Relaxed structures: R-3m As(0001) on Cmcm BaCu4S3(010)

6 cells of As(0001) on 2 of BaCu4S3(010), with [1-210] along [100]; the film is strained by +4.3% and +3.1% in the plane and −7.2% along its normal. The learned potential PET-MAD placed the film on the substrate, for up to three pairs of terminations. DFT then relaxed up to 6 Å on each side of the interface, with the rest of the substrate held and the rest of the film rigid, and the same atoms of each slab alone.

The interface (As48Ba16Cu64S48), relaxed in r2SCAN+rVV10:
176
Lattice="3.9271 0 0 0 20.1642 0 0 0 56" pbc="T T F"
Ba 1.961 7.564 7.51
Ba 1.961 17.646 7.51
S 3.924 5.334 7.998
S 3.924 9.792 8.001
S 3.924 15.416 7.998
S 3.924 19.874 8.001
Cu 1.958 4.506 8.747
Cu 1.958 14.588 8.747
Cu 1.959 0.532 8.752
Cu 1.959 10.614 8.752
S 1.959 2.521 9.778
S 1.959 12.604 9.778
Cu 3.926 6.288 10.078
Cu 0.006 8.836 10.078
Cu 3.926 16.371 10.078
Cu 0.006 18.918 10.078
Cu 3.92 1.277 10.27
Cu 3.924 3.766 10.27
Cu 3.92 11.359 10.27
Cu 3.924 13.848 10.27
S 1.964 7.561 10.848
S 1.964 17.643 10.848
Cu 1.962 5.28 11.492
Cu 1.963 9.84 11.496
Cu 1.962 15.362 11.492
Cu 1.963 19.922 11.496
S 0 0.512 12.375
S 0 4.529 12.375
S 0 10.595 12.375
S 0 14.611 12.375
Ba 0 7.562 13.748
Ba 0 17.644 13.748
Ba 1.964 2.521 13.843
Ba 1.964 12.603 13.843
S 1.964 5.554 15.216
S 1.964 9.57 15.216
S 1.964 15.636 15.216
S 1.964 19.652 15.216
Cu 0 0.223 16.035
Cu 0 4.819 16.035
Cu 0 10.305 16.035
Cu 0 14.901 16.035
S 0 2.521 16.537
S 0 12.603 16.537
Cu 1.964 6.32 17.34
Cu 1.964 8.803 17.34
Cu 1.964 16.402 17.34
Cu 1.964 18.885 17.34
Cu 1.964 1.279 17.387
Cu 1.964 3.762 17.387
Cu 1.964 11.361 17.387
Cu 1.964 13.844 17.387
S 0 7.562 18.19
S 0 17.644 18.19
Cu 0 5.264 18.691
Cu 0 9.86 18.691
Cu 0 15.346 18.691
Cu 0 19.942 18.691
S 1.964 0.512 19.51
S 1.964 4.529 19.51
S 1.964 10.595 19.51
S 1.964 14.611 19.51
Ba 1.964 7.562 20.883
Ba 1.964 17.644 20.883
Ba 0 2.521 20.978
Ba 0 12.603 20.978
S 0 5.554 22.352
S 0 9.57 22.352
S 0 15.636 22.352
S 0 19.652 22.352
Cu 1.964 0.223 23.171
Cu 1.964 4.819 23.171
Cu 1.964 10.305 23.171
Cu 1.964 14.901 23.171
S 1.964 2.521 23.672
S 1.964 12.603 23.672
Cu 0 1.279 24.522
Cu 0 3.762 24.522
Cu 0 6.32 24.475
Cu 0 8.803 24.475
Cu 0 11.361 24.522
Cu 0 13.844 24.522
Cu 0 16.402 24.475
Cu 0 18.885 24.475
S 1.964 7.562 25.325
S 1.964 17.644 25.325
Cu 1.964 5.264 25.826
Cu 1.964 9.86 25.826
Cu 1.964 15.346 25.826
Cu 1.964 19.942 25.826
S 0 0.512 26.645
S 0 4.529 26.645
S 0 10.595 26.645
S 0 14.611 26.645
Ba 0 7.562 28.018
Ba 0 17.644 28.018
Ba 1.964 2.521 28.114
Ba 1.964 12.603 28.114
S 1.964 5.554 29.487
S 1.964 9.57 29.487
S 1.964 15.636 29.487
S 1.964 19.652 29.487
Cu 0 4.764 30.282
Cu 0 10.355 30.288
Cu 0 0.225 30.357
Cu 3.926 14.889 30.352
S 0.001 2.507 30.983
S 0.003 12.609 30.989
Cu 1.968 6.264 31.613
Cu 1.971 8.847 31.611
Cu 1.974 16.375 31.616
Cu 1.97 18.883 31.605
Cu 1.963 3.726 31.692
Cu 1.965 11.377 31.708
Cu 1.961 1.233 31.789
Cu 1.956 13.863 31.786
S 0.005 7.563 31.993
S 0.007 17.64 32.162
Cu 0.003 5.705 33.185
Cu 0.008 9.424 33.184
Cu 0.012 15.663 33.199
Cu 0.005 19.621 33.191
S 1.966 4.802 33.708
S 1.971 10.316 33.73
S 1.969 0.326 33.869
S 1.976 14.789 33.856
Ba 0.003 2.603 34.465
Ba 0.01 12.517 34.499
As 0.049 7.6 37.048
As 2.014 17.677 37.134
As 2.013 4.151 37.264
As 2.01 11.069 37.273
As 0.049 14.379 37.316
As 0.051 0.868 37.356
As 2.012 8.699 38.34
As 0.05 5.395 38.405
As 0.05 18.744 38.449
As 2.013 15.53 38.504
As 2.014 1.972 38.616
As 0.048 12.158 38.577
As 0.049 3.129 40.635
As 2.012 6.494 40.615
As 0.049 9.849 40.624
As 2.012 13.209 40.635
As 0.049 16.573 40.632
As 2.012 19.933 40.633
As 0.049 0.894 41.873
As 2.013 4.254 41.873
As 0.049 7.615 41.873
As 2.013 10.976 41.873
As 0.049 14.337 41.873
As 2.013 17.697 41.873
As 2.013 2.018 43.963
As 0.05 5.378 43.963
As 2.013 8.739 43.963
As 0.05 12.1 43.963
As 2.013 15.46 43.963
As 0.05 18.821 43.963
As 0.051 3.131 45.19
As 2.015 6.491 45.19
As 0.051 9.852 45.19
As 2.015 13.213 45.19
As 0.051 16.573 45.19
As 2.015 19.934 45.19
As 0.052 0.896 47.334
As 2.015 4.256 47.334
As 0.052 7.617 47.334
As 2.015 10.978 47.334
As 0.052 14.338 47.334
As 2.015 17.699 47.334
As 2.014 2.007 48.575
As 0.051 5.368 48.575
As 2.014 8.729 48.575
As 0.051 12.089 48.575
As 2.014 15.45 48.575
As 0.051 18.811 48.575

The strained slab of R-3m As(0001) alone (As48), relaxed in r2SCAN+rVV10:
48
Lattice="3.9271 0 0 0 20.1642 0 0 0 25.6" pbc="T T F"
As 0.053 0.871 7.071
As 2.017 4.232 7.074
As 0.053 7.592 7.074
As 2.016 10.954 7.072
As 0.053 14.316 7.071
As 2.016 17.675 7.071
As 2.017 1.994 8.343
As 0.053 5.355 8.345
As 2.017 8.717 8.343
As 0.053 12.078 8.342
As 2.017 15.438 8.343
As 0.053 18.798 8.342
As 0.051 3.108 10.51
As 2.015 6.47 10.51
As 0.051 9.831 10.509
As 2.015 13.19 10.508
As 0.051 16.552 10.508
As 2.015 19.912 10.508
As 0.051 0.871 11.755
As 2.015 4.231 11.755
As 0.051 7.592 11.755
As 2.015 10.953 11.755
As 0.051 14.314 11.755
As 2.015 17.674 11.755
As 2.015 1.995 13.845
As 0.052 5.356 13.845
As 2.015 8.716 13.845
As 0.052 12.077 13.845
As 2.015 15.438 13.845
As 0.052 18.798 13.845
As 0.053 3.108 15.072
As 2.017 6.468 15.072
As 0.053 9.829 15.072
As 2.017 13.19 15.072
As 0.053 16.55 15.072
As 2.017 19.911 15.072
As 0.054 0.873 17.216
As 2.018 4.233 17.216
As 0.054 7.594 17.216
As 2.018 10.955 17.216
As 0.054 14.316 17.216
As 2.018 17.676 17.216
As 2.017 1.984 18.457
As 0.053 5.345 18.457
As 2.017 8.706 18.457
As 0.053 12.066 18.457
As 2.017 15.427 18.457
As 0.053 18.788 18.457
